Relaxed structures: Si0.625Ge0.375/Si0.4375Ge0.5625 on Si0.625Ge0.375(001)

Each layer is strained to the substrate's lattice, and an alloy is one quasirandom cell.

A superlattice of the two layers (Ge43Si53), relaxed in r2SCAN:
96
Lattice="7.798 0 0 0 7.798 0 0 0 33.2141" pbc="T T T"
Si 0.004 0 0.706
Ge 3.897 0.023 0.736
Si 0.026 3.902 0.678
Ge 3.873 3.879 0.694
Si 1.914 0.003 2.089
Si 5.885 0.022 2.079
Si 1.916 3.897 2.085
Ge 5.883 3.876 2.072
Si 1.927 1.946 3.437
Si 1.933 5.853 3.424
Si 5.871 1.926 3.458
Ge 5.864 5.874 3.468
Si 0.003 1.942 4.825
Si 3.896 1.94 4.752
Si 0.04 5.854 4.832
Si 3.86 5.856 4.776
Ge 3.867 3.893 6.139
Ge 3.89 0.004 6.169
Si 0.028 3.901 6.155
Si 0.008 7.794 6.182
Si 1.924 0.023 7.543
Si 1.923 3.876 7.541
Ge 5.873 3.932 7.537
Si 5.872 7.768 7.539
Si 1.932 1.946 8.886
Ge 5.865 1.925 8.915
Ge 1.96 5.852 8.91
Si 5.839 5.874 8.94
Ge 0.041 1.944 10.344
Ge 3.859 1.945 10.282
Si 3.914 5.856 10.291
Ge 7.781 5.857 10.352
Si 0.011 0.006 11.748
Si 0.031 3.896 11.722
Ge 3.867 3.924 11.695
Ge 3.889 7.776 11.713
Si 5.866 0.028 13.074
Si 1.926 3.908 13.112
Ge 5.873 3.869 13.083
Si 1.932 7.79 13.106
Si 1.947 1.942 14.447
Si 5.85 1.919 14.468
Si 1.938 5.857 14.462
Ge 5.859 5.879 14.463
Si 0.003 1.915 15.805
Si 3.895 1.942 15.794
Si 0.023 5.881 15.836
Si 3.875 5.855 15.803
Si 7.786 0.005 17.194
Ge 0.003 3.891 17.165
Ge 3.895 3.9 17.177
Ge 3.913 7.795 17.195
Ge 1.94 3.913 18.623
Ge 5.857 3.916 18.613
Ge 1.921 7.786 18.603
Si 5.876 7.78 18.571
Ge 5.856 1.906 20.003
Si 1.919 5.856 20.002
Si 5.881 5.888 19.965
Ge 1.944 1.943 20.051
Ge 3.909 5.862 21.334
Si 3.912 1.935 21.397
Si 7.787 1.917 21.419
Si 7.789 5.882 21.354
Ge 7.765 3.916 22.737
Ge 3.9 0.012 22.798
Ge 3.932 3.885 22.769
Si 7.796 7.781 22.766
Si 1.916 7.774 24.144
Si 5.881 7.775 24.144
Ge 1.937 3.92 24.173
Si 5.862 3.921 24.171
Ge 5.887 1.941 25.529
Si 1.94 5.886 25.53
Si 5.858 5.856 25.501
Ge 1.91 1.907 25.562
Ge 3.908 5.865 26.889
Ge 7.788 5.883 26.915
Ge 3.909 1.935 26.953
Si 7.786 1.916 26.974
Si 7.763 0.011 28.345
Ge 3.9 3.919 28.346
Ge 7.797 3.885 28.317
Ge 3.936 7.778 28.386
Ge 1.908 7.772 29.739
Ge 1.936 3.927 29.773
Ge 5.862 3.924 29.775
Si 5.89 7.774 29.767
Ge 1.939 1.938 31.175
Ge 5.862 1.921 31.174
Si 1.907 5.862 31.163
Si 5.894 5.876 31.155
Si 3.895 1.935 32.535
Ge 3.9 5.865 32.492
Si 0.006 1.944 32.579
Si 0.002 5.857 32.552
